Relaxed point defects in Mn3Co8Si5 (Pm-3m)

Each is one defect in a periodic cell, named by the atoms that it adds and removes. Nearby atoms may have rearranged, and its site needn't be the most stable one. Unless it was free, the lattice is the bulk crystal's, which may come from another functional.

Ru in place of one Co atom (Co31Mn12RuSi20, net moment 67 μB), relaxed in r2SCAN:
64
Lattice="5.5709 -5.5709 -5.5709 5.5709 5.5709 -5.5709 5.5709 5.5709 5.5709" pbc="T T T"
Co 6.933 1.362 -6.933
Co 9.776 1.363 -6.931
Si 5.575 0 -5.567
Si 8.356 0.003 -5.57
Si 5.574 2.784 -5.568
Mn 8.355 2.781 -5.57
Si 11.142 2.785 -5.568
Co 6.93 -1.364 -4.211
Co 4.209 1.362 -4.209
Co 6.934 1.36 -4.208
Co 9.78 1.362 -4.209
Co 6.938 4.192 -4.204
Co 9.782 4.205 -4.207
Co 12.504 4.209 -4.209
Si 5.571 0.003 -2.786
Mn 8.354 0 -2.788
Mn 5.571 2.781 -2.787
Si 8.354 2.782 -2.788
Mn 11.142 2.784 -2.79
Si 5.546 5.546 -2.765
Si 11.144 5.571 -2.786
Mn 13.923 5.571 -2.787
Mn 5.53 -2.748 -2.748
Mn 8.393 5.53 -2.748
Co 4.202 -1.354 -1.354
Co 6.932 -1.358 -1.358
Co 4.211 1.363 -1.366
Co 6.933 1.362 -1.362
Co 9.773 1.362 -1.369
Co 4.216 4.216 -1.369
Co 6.934 4.205 -1.36
Co 9.787 4.202 -1.354
Co 12.505 4.211 -1.366
Co 6.93 6.93 -1.364
Co 9.783 6.932 -1.358
Si 2.805 -0.025 -0.025
Si 5.571 0.004 0.004
Si 8.355 0.003 0.003
Mn 2.823 2.823 -0.04
Si 5.574 2.785 0.001
Mn 8.352 2.784 0
Si 11.117 2.805 -0.025
Si 5.575 5.575 0
Si 8.356 5.571 0.003
Mn 8.354 8.354 0
Ru 1.373 1.373 1.373
Co 4.207 1.359 1.359
Co 6.931 1.363 1.363
Co 9.763 1.367 1.367
Co 4.213 4.213 1.361
Co 6.933 4.209 1.362
Co 9.776 4.211 1.363
Co 6.934 6.934 1.36
Co 9.773 9.773 1.362
Si 2.812 2.812 2.812
Mn 5.571 2.783 2.783
Si 8.353 2.783 2.783
Si 5.574 5.574 2.784
Mn 8.355 5.571 2.781
Si 8.354 8.354 2.782
Co 4.209 4.209 4.209
Co 6.933 4.202 4.202
Co 6.938 6.938 4.192
Si 5.551 5.551 5.551
